Relaxed surfaces of Ga2Cu2Li4Se5S3Cs4 (P2)

Miller indices refer to the conventional cell with roughly a = 11.8 Å, b = 11.8 Å, c = 7.8 Å, beta = 112.4°. A slab's termination, or an adsorbate's site, needn't be the most stable one. Unless it was free, the lattice is the bulk crystal's, which may come from another functional.

A (001) slab (16 Cs, 8 Cu, 8 Ga, 16 Li, 12 S and 20 Se atoms), relaxed in r2SCAN with the first 24 atoms held:
80
Lattice="11.8304 0 0 0 11.8342 0 0 0 30.7468" pbc="T T F"
S 4.378 1.351 13.066
Se 10.29 1.435 13.149
S 7.541 4.523 13.068
Se 4.409 7.317 13.146
S 10.213 7.3 13.066
Se 1.55 4.489 13.152
Se 7.487 10.418 13.172
Se 1.532 10.468 13.165
Cs 10.317 4.42 15.339
Cs 1.5 1.512 15.372
Cs 7.416 1.553 15.372
Cs 4.515 4.42 15.405
Cs 1.5 7.418 15.372
Cs 7.416 7.371 15.372
Cs 4.465 10.35 15.369
Cs 10.366 10.35 15.375
Se 4.541 1.435 17.595
Se 1.451 4.489 17.592
Se 10.422 7.317 17.597
Se 7.344 10.418 17.572
Se 1.468 10.468 17.579
S 10.453 1.351 17.677
S 7.29 4.523 17.675
S 4.618 7.3 17.677
Cs 4.238 1.446 8.547
Cs 7.577 4.281 8.634
Cs 10.445 7.54 8.636
Cs 4.539 7.572 8.623
Se 7.451 1.429 10.385
Se 4.422 4.491 10.38
Se 1.569 7.317 10.4
Se 4.429 10.469 10.415
Se 10.271 10.454 10.362
S 1.578 1.327 10.521
S 10.212 4.56 10.523
S 7.556 7.285 10.488
Li 11.786 2.884 11.578
Cu 0.008 0.032 11.699
Ga 8.884 0.005 11.737
Li 6.074 8.927 11.728
Ga 2.95 0.026 11.787
Li 2.939 2.884 11.783
Cu 8.877 2.988 11.799
Ga 2.958 5.891 11.782
Li 6.009 5.9 11.815
Ga 8.887 5.913 11.823
Li 11.789 5.897 11.791
Li 2.956 8.919 11.787
Cu 8.952 8.858 11.783
Li 11.772 8.953 11.814
Cu 5.94 0.062 11.862
Li 5.978 2.893 11.892
Ga 0.011 0.033 18.95
Cu 8.931 0.03 18.876
Li 8.919 2.912 18.919
Cu 5.974 3.013 18.946
Ga 5.946 5.924 18.941
Li 3.082 8.805 18.942
Cu 5.97 8.792 18.902
Cu 3 0.027 18.99
Ga 5.944 0.008 18.955
Li 0.031 2.904 19.046
Li 2.982 2.972 18.97
Ga 0.03 5.903 19.033
Li 3.052 5.902 19.039
Li 8.875 5.9 18.959
Li 0.031 8.846 18.973
Li 8.872 8.823 18.97
S 1.456 1.302 20.219
S 4.655 4.508 20.224
S 7.29 7.311 20.206
Se 10.424 10.466 20.344
Se 7.35 1.401 20.383
Se 10.444 4.481 20.353
Se 1.468 7.304 20.357
Se 4.559 10.41 20.379
Cs 4.187 1.778 22.015
Cs 7.55 4.565 22.122
Cs 7.552 10.085 22.107
Cs 1.482 10.209 22.147

A (001) slab (16 Cs, 8 Cu, 8 Ga, 16 Li, 12 S and 20 Se atoms), relaxed in r2SCAN with the first 32 atoms held:
80
Lattice="11.8304 0 0 0 11.8342 0 0 0 28.5761" pbc="T T F"
Cs 10.317 4.42 13.139
Cs 1.5 1.512 13.172
Cs 7.416 1.553 13.172
Cs 4.515 4.42 13.204
Cs 1.5 7.418 13.172
Cs 7.416 7.371 13.172
Cs 4.465 10.35 13.168
Cs 10.366 10.35 13.175
Se 4.541 1.435 15.395
Se 1.451 4.489 15.392
Se 10.422 7.317 15.397
Se 7.344 10.418 15.372
Se 1.468 10.468 15.378
S 10.453 1.351 15.477
S 7.29 4.523 15.475
S 4.618 7.3 15.477
Cu 8.909 0.051 16.694
Li 8.856 2.923 16.68
Li 3.086 8.876 16.712
Ga 0.029 0.034 16.762
Ga 5.944 0 16.762
Cu 2.979 0.051 16.831
Li 0.029 2.89 16.762
Li 3.032 2.923 16.845
Cu 5.944 3.044 16.762
Ga 0.029 5.903 16.762
Li 3.066 5.907 16.752
Ga 5.944 5.908 16.762
Li 8.822 5.907 16.773
Cu 5.944 8.81 16.762
Li 0.029 8.896 16.762
Li 8.802 8.876 16.813
Se 1.561 7.291 8.401
Se 4.564 10.674 8.401
Se 7.48 1.431 8.471
Se 4.398 4.491 8.487
S 10.085 4.398 8.645
Se 10.326 10.392 8.58
S 1.541 1.349 8.741
S 7.609 7.355 8.726
Li 11.806 2.975 9.641
Li 11.783 5.863 9.638
Li 3.042 8.896 9.561
Ga 2.97 5.918 9.691
Li 5.958 5.934 9.734
Cu 9.032 8.781 9.73
Li 5.994 8.903 9.654
Cu 0.063 11.795 9.683
Ga 3.075 0.069 9.757
Li 2.968 2.963 9.776
Li 5.9 3.003 9.799
Cu 8.788 2.961 9.845
Ga 8.864 5.859 9.814
Li 0.063 8.724 9.758
Ga 8.849 11.828 9.758
Cu 5.969 0.137 9.871
S 10.247 7.296 11.116
Se 1.568 10.438 11.137
S 4.431 1.376 11.197
Se 10.295 1.401 11.18
Se 1.512 4.509 11.223
S 7.505 4.477 11.191
Se 4.407 7.388 11.19
Se 7.468 10.429 11.234
S 1.433 1.362 18.126
S 4.59 4.522 18.121
S 7.28 7.302 18.12
Se 7.364 1.438 18.206
Se 10.425 4.478 18.214
Se 1.463 7.327 18.219
Se 4.528 10.399 18.221
Se 10.424 10.453 18.231
Cs 4.405 1.558 20.046
Cs 1.583 4.367 20.13
Cs 7.384 4.439 20.136
Cs 4.488 7.377 20.145
Cs 7.436 10.293 20.125
Cs 10.381 1.51 20.207
Cs 10.32 7.409 20.201
Cs 1.556 10.383 20.175

A (11-1) slab (16 Cs, 8 Cu, 8 Ga, 16 Li, 12 S and 20 Se atoms), relaxed in r2SCAN with the first 40 atoms held:
80
Lattice="11.4263 0 0 -2.2249 13.9764 0 0 0 27.4631" pbc="T T F"
Li 9.214 1.467 11.436
Ga 0 5.003 11.42
Ga 4.601 12.027 11.443
Li 2.255 8.45 11.511
S 9.587 6.269 12.02
S 2.699 13.204 12.045
Cs 3.348 2.748 12.211
S -0.238 2.847 12.247
Se 7.071 2.866 12.153
Cs 5.713 6.281 12.223
Cs 8.017 9.756 12.203
Se 0.215 9.865 12.158
S 6.502 13.081 12.242
S 1.84 6.092 12.301
Cs -1.112 13.314 12.251
Se 4.351 9.787 12.376
Li 9.182 4.043 12.944
Li 6.826 0.469 12.962
Cu 0 7.459 12.964
Cu 2.263 11.084 12.977
Li 9.172 6.581 14.486
Li 2.213 13.503 14.524
Ga 6.826 3.02 14.565
Ga 0 10.021 14.573
Se 4.85 4.302 15.183
Se 9.475 11.332 15.182
Cs 10.303 0.781 15.342
Cs 1.112 4.263 15.346
Se 7.075 7.94 15.316
S 2.463 0.857 15.415
Cs 3.409 7.771 15.363
Cs 5.713 11.3 15.377
Se 6.581 0.78 15.472
Se 8.801 4.133 15.452
Se -0.215 7.778 15.48
Se 1.951 11.138 15.49
Li 4.47 2.003 16.191
Li 6.826 5.554 16.158
Cu 9.163 9.044 16.223
Cu 0 12.598 16.192
Li 2.003 3.596 8.338
Li 6.772 10.661 8.315
Ga 4.544 7 8.569
Ga 11.349 0.063 8.719
Se 9.414 1.35 8.759
Se 4.323 4.703 8.821
Se 6.582 8.1 8.798
Se 2.606 8.268 8.823
Se 1.969 1.148 8.946
Se 8.958 11.729 8.965
Se 4.811 11.963 9.01
Cs 8.113 4.705 9.141
S 0.166 4.817 9.135
Cs 5.76 1.246 9.176
Cs -1.027 8.142 9.191
Cs 1.253 11.69 9.211
Li 4.565 9.58 9.842
Cu -0.107 2.547 9.937
Li 2.18 5.96 9.886
Cu 6.908 13.073 9.96
Ga 2.219 1.044 17.758
Ga 6.855 8.07 17.801
Li 9.114 11.568 17.778
Li 4.468 4.549 17.897
S 0.362 2.301 18.279
S 4.963 9.268 18.317
Se 2.367 5.956 18.438
Se 7.019 12.939 18.394
S 8.757 9.151 18.511
S -0.255 12.861 18.512
S 4.057 2.155 18.556
Cs 7.852 2.301 18.607
Cu 2.185 3.631 18.648
Cs 10.242 5.795 18.625
Cs 1.011 9.344 18.606
Cs 3.323 12.845 18.587
Se 6.586 5.845 18.692
Cu 4.379 7.106 18.667
Li 11.308 0.075 19.086
Li 6.827 10.607 19.098

A (221) slab (32 Cs, 16 Cu, 16 Ga, 32 Li, 24 S and 40 Se atoms), relaxed in r2SCAN with the first 80 atoms held:
160
Lattice="16.7334 0 0 -4.2078 19.0606 0 0 0 27.5148" pbc="T T F"
Cu 4.214 16.374 11.349
Li 8.302 16.355 11.342
Li 12.583 16.373 11.347
Li 2.152 6.915 11.414
Cu 6.211 6.915 11.429
Li 14.624 6.884 11.395
Cu 10.424 6.954 11.37
Cu -0.057 16.374 11.452
Se 4.067 18.821 12.037
Se 8.436 18.792 12.043
S 2.264 9.245 12.145
S 6.117 9.198 12.088
S 10.596 9.193 12.086
Se 14.53 9.327 12.09
Cs 8.329 12.318 12.111
S -2.068 15.343 12.122
S 6.22 15.321 12.096
Se 0.069 18.825 12.078
Se 12.458 18.81 12.056
Cs 2.146 2.791 12.214
Cs 6.225 2.832 12.211
Cs 10.46 2.789 12.168
Cs 14.629 2.807 12.183
Se 0.023 5.79 12.217
Se 8.341 5.788 12.219
Cs -0.001 12.331 12.171
Cs 4.192 12.316 12.158
Cs 12.517 12.343 12.189
S 4.213 6.006 12.346
Se 10.447 15.422 12.342
Se 12.494 5.903 12.375
Se 2.087 15.423 12.373
Li 8.356 8.275 12.862
Li 6.188 17.695 12.94
Ga 4.185 8.246 12.955
Li 0.067 8.335 12.98
Ga 12.522 8.266 12.978
Li -2.05 17.722 13.02
Ga 2.075 17.78 12.96
Ga 10.452 17.773 12.952
Li 12.543 0.104 14.547
Cu 8.343 0.173 14.523
Cu 2.134 9.594 14.501
Li 6.221 9.575 14.495
Li 10.502 9.593 14.5
Li 0.071 0.135 14.566
Cu 4.131 0.134 14.582
Cu 14.595 9.594 14.605
S 4.036 2.418 15.241
S 8.515 2.413 15.238
Se 12.449 2.547 15.242
S 4.139 8.54 15.249
Se -2.012 12.045 15.23
Se 1.986 12.04 15.19
Se 6.355 12.011 15.195
Se 10.377 12.03 15.209
S 0.183 2.464 15.297
Cs 2.111 5.535 15.311
Cs 6.249 5.537 15.263
Cs 10.437 5.562 15.342
Cs 14.651 5.55 15.323
S 12.584 8.563 15.274
Cs 4.171 15.07 15.32
Cs 8.34 15.087 15.336
Cs -0.064 15.112 15.364
Cs 12.591 15.071 15.367
Se 2.053 18.069 15.371
Se 10.468 18.07 15.369
Se 0.006 8.643 15.526
Se 8.366 8.642 15.494
Se 6.206 18.183 15.527
S -2.075 18.286 15.499
Li 6.275 1.494 16.015
Ga 2.105 1.465 16.108
Ga 10.441 1.485 16.131
Li 14.719 1.554 16.132
Li 4.107 10.915 16.093
Ga -0.006 11 16.113
Ga 8.372 10.993 16.105
Li 12.602 10.942 16.172
Li 2.304 4.018 8.448
Li 14.454 4.004 8.43
Li 0.101 13.618 8.402
Li 4.169 13.639 8.436
Cs 10.487 0.032 8.894
Cs 6.241 0.076 8.937
Cu 6.171 4.03 8.941
Cu 10.549 4.015 8.91
Se 2.033 6.523 8.903
Se 10.357 6.534 8.916
Se 14.725 6.515 8.884
Cs 0.028 9.568 8.912
Cs 12.489 9.587 8.934
Cu 8.385 13.633 8.874
Cu 12.439 13.704 8.876
Se -0.102 16.113 8.942
Cs 10.373 19.015 8.928
Cs 2.113 0.03 8.989
Se 6.345 6.529 8.954
Cs 4.189 9.543 9.028
Cs 8.324 9.61 9.024
S 4.322 16.039 9.027
S 8.194 15.999 8.967
S 12.675 16.013 8.984
Se 0.01 3.138 9.14
Se 8.359 3.05 9.143
Se 10.43 12.521 9.099
Se 2.129 12.514 9.173
Se -2.114 12.69 9.175
S 6.284 12.805 9.22
S 4.235 3.031 9.328
S 12.495 3.022 9.266
Li 10.412 15.055 9.635
Ga 0.01 5.497 9.714
Ga 8.359 5.454 9.736
Li 12.53 5.407 9.788
Li 2.156 15.016 9.788
Ga -2.119 15.058 9.771
Ga 6.257 15.05 9.76
Li 4.197 5.411 9.893
Cu -0.002 2.749 17.606
Cu 2.057 12.42 17.612
Li 4.098 2.742 17.655
Li 8.448 2.747 17.661
Cu 12.596 2.744 17.695
Cu -2.119 12.299 17.662
Li 6.274 12.298 17.739
Li 10.498 12.3 17.73
Cs 2.128 8.38 18.329
Cs -0.057 17.914 18.318
S 2.036 1.686 18.396
S 10.537 1.714 18.417
Cs 6.219 8.358 18.388
Cs 10.543 8.389 18.373
Cs 14.575 8.423 18.35
Cs 4.119 17.915 18.408
Cs 8.353 17.937 18.407
Cs 12.567 17.866 18.382
Se -0.008 11.235 18.547
Se 8.388 11.213 18.547
Se -0.06 5.216 18.596
S -2.186 14.713 18.629
S 2.128 14.701 18.563
S 10.678 14.669 18.644
Se 6.272 1.842 18.703
Se 4.221 5.225 18.711
Se 8.307 5.243 18.716
Se 12.618 5.226 18.675
S 12.635 11.451 18.679
Se 6.114 14.794 18.723
Se 14.678 1.773 18.809
Ga 14.649 4.103 18.836
Se 4.08 11.365 18.788
Ga 6.269 4.158 18.947
Ga 4.059 13.693 18.888
Ga 12.63 13.662 18.852
Li -0.032 13.634 19.072
Li 2.017 3.903 19.183
Li 10.518 3.931 19.198
Li 8.472 13.625 19.205

A (110) slab (16 Cs, 8 Cu, 8 Ga, 16 Li, 12 S and 20 Se atoms), relaxed in r2SCAN with the first 36 atoms held:
80
Lattice="7.7615 0 0 3.2754 16.1208 0 0 0 32.4739" pbc="T T F"
Cu 3.275 0.966 13.175
Li 2.194 4.908 13.161
Li 8.794 9.029 13.173
Cu 7.739 12.984 13.269
S 3.962 3.239 13.408
S 9.45 11.373 13.441
Se 2.84 7.314 13.674
Se 8.368 15.385 13.703
Se 1.458 0.307 14.831
Se 8.075 4.524 14.823
Se 6.986 8.396 14.844
Se 5.817 12.58 14.869
Li 2.239 2.726 15.175
Ga 8.794 6.817 15.219
Ga 6.551 14.867 15.229
Li 7.732 10.913 15.259
Cs 6.04 1.691 16.226
Cs 4.913 5.705 16.248
Cs 3.8 9.808 16.269
Cs 10.432 13.726 16.284
Cu 2.088 0.554 17.259
Li 1.032 4.62 17.251
Li 7.632 8.72 17.282
Cu 6.551 12.632 17.296
Se 1.751 7.033 17.536
Se 7.284 15.047 17.537
Se 2.859 2.917 17.726
S 8.253 11.032 17.744
S 0.376 0.256 18.851
Se 6.967 4.014 18.912
S 5.864 8.344 18.927
S 4.849 12.061 18.856
Ga 6.551 10.529 19.241
Li 5.37 14.529 19.168
Ga 1.032 2.438 19.27
Li 7.587 6.543 19.301
Cs 0.594 2.03 8.397
Cs 5.819 10.489 8.363
Cs 7.202 6.308 8.589
Se 3.966 7.593 9.225
Li 8.938 13.476 9.333
Li 4.572 1.289 9.436
Se 9.55 15.768 9.519
Se 2.743 11.56 9.572
S 5.022 3.62 9.686
Cu 3.547 5.351 9.676
Cu 2.337 9.19 9.681
S 1.604 4.629 10.774
S 8.109 8.922 10.816
Se 6.992 12.714 10.826
S 2.656 0.95 10.869
Ga 3.337 3.106 11.206
Li 2.189 7.087 11.153
Ga 8.789 11.146 11.23
Li 7.705 15.256 11.208
Cs 3.871 14.165 11.996
Cs 7.165 1.977 12.243
Cs 6.008 6.027 12.27
Cs 4.903 10.091 12.281
Cs 9.315 13.436 20.079
Cs 3.711 5.354 20.43
Cs 2.685 9.413 20.417
Cs 4.917 1.456 20.49
Li 1.078 0.401 21.201
Cu 6.541 8.297 21.157
Li 5.536 12.324 21.175
Cu 7.677 4.341 21.283
S 1.692 2.701 21.424
S 7.298 10.718 21.406
Se 6.189 14.754 21.713
Se 8.477 6.751 21.762
Ga 6.485 6.14 22.826
Ga 4.233 14.211 22.874
Se 4.872 7.791 22.998
Li 5.631 10.106 22.961
Li 7.865 2.281 23.125
Se 5.98 3.904 23.117
Se 10.383 15.827 23.11
Se 3.842 11.963 23.225
Cs 8.254 12.998 24.158
